Relaxed structures: Pbam PbZrO3(001) on P4mm BaTiO3(110)

1 cell of PbZrO3(001) on 3 of BaTiO3(110), with [100] along [1-10]; the film is strained by +2.6% and −4.4% in the plane and +0.5% along its normal. The learned potential PET-MAD placed the film on the substrate, for up to three pairs of terminations. DFT then relaxed up to 6 Å on each side of the interface, with the rest of the substrate held and the rest of the film rigid, and the same atoms of each slab alone.

The strained slab of Pbam PbZrO3(001) alone (72 O, 24 Pb and 24 Zr atoms), relaxed in r2SCAN+rVV10:
120
Lattice="0 5.6231 0 -12.1137 0 0 0 0 36" pbc="T T F"
Pb -10.617 0.289 6.555
Pb -1.103 2.697 6.565
Pb -7.161 3.091 6.562
Pb -4.565 5.505 6.561
O -0.79 0.481 6.661
O -10.926 2.502 6.659
O -4.872 3.29 6.657
O -6.854 5.308 6.658
O -9.22 1.073 8.353
O -2.509 1.899 8.355
O -8.561 3.885 8.358
O -3.159 4.71 8.353
Zr -7.414 0.075 8.62
Zr -1.357 0.089 8.621
O -5.867 1.493 8.619
Zr -10.367 2.888 8.622
Zr -4.312 2.903 8.62
O -11.922 4.296 8.626
O -11.919 1.489 9.171
O -5.859 4.305 9.17
O -1.717 0.211 10.691
Pb -10.47 0.307 10.707
Pb -1.256 2.671 10.704
O -10.004 2.764 10.691
O -3.953 3.019 10.691
Pb -7.314 3.116 10.71
Pb -4.414 5.484 10.71
O -7.771 5.583 10.691
O -11.92 1.491 12.324
O -5.857 4.304 12.326
O -11.915 4.304 12.549
O -5.865 1.491 12.57
Zr -1.321 0.038 12.748
Zr -7.388 0.12 12.748
Zr -10.404 2.939 12.748
Zr -4.339 2.856 12.748
O -9.056 1.282 13.037
O -2.674 1.689 13.039
O -8.721 4.088 13.026
O -2.995 4.503 13.032
Pb -10.354 0.275 14.815
O -0.931 0.35 14.812
O -10.787 2.631 14.812
Pb -1.381 2.706 14.81
Pb -7.401 3.068 14.815
O -4.731 3.174 14.812
O -6.993 5.422 14.812
Pb -4.339 5.526 14.81
O -9.054 1.284 16.587
O -2.667 1.695 16.587
O -8.725 4.093 16.596
O -2.999 4.507 16.593
Zr -1.322 0.038 16.876
Zr -7.387 0.12 16.877
Zr -10.404 2.939 16.877
Zr -4.338 2.856 16.877
O -5.861 1.486 17.053
O -11.92 4.299 17.075
O -11.916 1.487 17.3
O -5.861 4.3 17.297
O -1.72 0.22 18.93
Pb -10.457 0.311 18.934
Pb -1.278 2.667 18.927
O -10 2.758 18.931
O -3.963 2.997 18.93
Pb -7.309 3.107 18.934
Pb -4.43 5.494 18.93
O -7.758 5.602 18.931
O -11.92 1.491 20.561
O -5.857 4.304 20.563
O -5.865 1.491 20.807
O -11.915 4.304 20.786
Zr -1.321 0.038 20.985
Zr -7.388 0.12 20.985
Zr -10.404 2.939 20.985
Zr -4.339 2.856 20.985
O -9.056 1.282 21.274
O -2.674 1.689 21.276
O -8.721 4.088 21.263
O -2.995 4.503 21.269
O -0.931 0.35 23.049
O -10.787 2.631 23.049
Pb -1.381 2.706 23.047
O -4.731 3.174 23.049
O -6.993 5.422 23.049
Pb -4.339 5.526 23.047
Pb -10.354 0.275 23.052
Pb -7.401 3.068 23.052
O -9.054 1.284 24.824
O -2.667 1.695 24.824
O -8.725 4.093 24.833
O -2.999 4.507 24.83
Zr -1.33 0.047 25.098
Zr -7.387 0.113 25.106
Zr -10.395 2.93 25.1
Zr -4.338 2.865 25.106
O -5.856 1.481 25.243
O -11.921 4.298 25.279
O -11.919 1.488 25.597
O -5.863 4.297 25.598
O -7.705 0.092 27.181
O -1.665 0.09 27.177
O -10.066 2.886 27.179
O -4.012 2.881 27.18
Pb -10.581 0.26 27.306
Pb -1.146 2.719 27.287
Pb -7.215 3.077 27.323
Pb -4.524 5.535 27.305
O -11.924 1.492 28.812
O -5.861 4.303 28.819
Zr -1.439 0 29.126
Zr -7.492 0.172 29.134
Zr -4.229 2.808 29.131
Zr -10.292 2.977 29.127
O -5.867 1.491 29.18
O -11.915 4.306 29.176
O -8.737 4.2 29.445
O -9.041 1.392 29.472
O -2.696 1.572 29.477
O -2.978 4.387 29.459
